Relaxed structures from a DFT study of gaseous GaBr3(SMe2); name: tribromo(dimethyl sulfide)gallium

They can include metastable forms and fragments. An ion may have rearranged or come apart. Learned potentials proposed many of the starting structures.

The neutral form of GaBr3(SMe2) (3 Br, 2 C, 1 Ga, 6 H and 1 S atoms, singlet), relaxed in ωB97X-D3(BJ):
13
pbc="F F F"
Ga -1.345 0.715 1.207
Br -0.388 2.674 0.463
Br -3.453 0.307 0.406
Br -0.875 0.175 3.384
C -0.254 -0.399 -1.647
S -0.097 -0.959 0.051
C 1.584 -0.474 0.447
H 0.008 0.665 -1.718
H -1.306 -0.54 -1.929
H 0.392 -1.011 -2.29
H 2.284 -1.092 -0.13
H 1.72 -0.658 1.522
H 1.728 0.594 0.235

The cation of GaBr3(SMe2) (3 Br, 2 C, 1 Ga, 6 H and 1 S atoms, charge +1, doublet), relaxed in ωB97X-D3(BJ):
13
pbc="F F F"
Ga -1.217 0.538 1.322
Br -1.288 2.648 0.244
Br -3.402 0.674 0.43
Br -0.689 0.3 3.473
C -0.2 -0.332 -1.656
S -0.056 -0.978 0.014
C 1.643 -0.589 0.462
H 0.131 0.713 -1.703
H -1.256 -0.413 -1.945
H 0.409 -0.967 -2.313
H 2.303 -1.22 -0.148
H 1.763 -0.848 1.523
H 1.86 0.474 0.297

The anion of GaBr3(SMe2) (3 Br, 2 C, 1 Ga, 6 H and 1 S atoms, charge -1, doublet), relaxed in ωB97X-D3(BJ):
13
pbc="F F F"
Ga -1.435 -1.455 2.037
Br 0.673 -0.454 2.62
Br -2.661 -1.781 4.065
Br -2.654 0.128 0.699
C 0.642 -0.927 -1.404
S 1.297 0.625 -2.035
C 0.734 1.729 -0.73
H 1.07 -1.159 -0.418
H 0.918 -1.717 -2.118
H -0.453 -0.881 -1.315
H -0.362 1.716 -0.653
H 1.157 1.434 0.241
H 1.074 2.742 -0.989

The neutral form of GaBr2(SMe2) (2 Br, 2 C, 1 Ga, 6 H and 1 S atoms, doublet), relaxed in ωB97X-D3(BJ):
12
pbc="F F F"
Ga -2.194 0.64 -0.091
Br -2.141 -1.146 1.439
Br -2.06 2.734 0.942
C 0.384 -1.162 -1.24
S 0.158 0.577 -0.851
C 1.024 0.687 0.721
H -0.001 -1.778 -0.428
H 1.443 -1.356 -1.41
H -0.172 -1.366 -2.155
H 2.088 0.522 0.553
H 0.855 1.692 1.103
H 0.616 -0.045 1.418

The cation of GaBr2(SMe2) (2 Br, 2 C, 1 Ga, 6 H and 1 S atoms, charge +1, singlet), relaxed in ωB97X-D3(BJ):
12
pbc="F F F"
Ga -1.792 0.491 0.911
Br -3.081 -1.294 1.15
Br -1.607 2.455 1.918
C 0.219 -1.49 -0.681
S -0.255 0.246 -0.799
C 1.195 1.131 -0.192
H 0.591 -1.729 0.314
H 0.985 -1.667 -1.436
H -0.668 -2.08 -0.911
H 1.984 1.004 -0.932
H 0.922 2.183 -0.121
H 1.508 0.751 0.78

The anion of GaBr2(SMe2) (2 Br, 2 C, 1 Ga, 6 H and 1 S atoms, charge -1, singlet), relaxed in ωB97X-D3(BJ):
12
pbc="F F F"
Ga -2.309 0.708 -1.284
Br -2.558 -0.665 0.911
Br -1.836 2.998 -0.228
C 0.67 -1.467 -0.705
S 0.64 0.319 -0.901
C 0.83 0.81 0.815
H -0.13 -1.771 -0.028
H 1.641 -1.804 -0.334
H 0.49 -1.905 -1.688
H 1.808 0.507 1.196
H 0.731 1.895 0.84
H 0.022 0.375 1.405
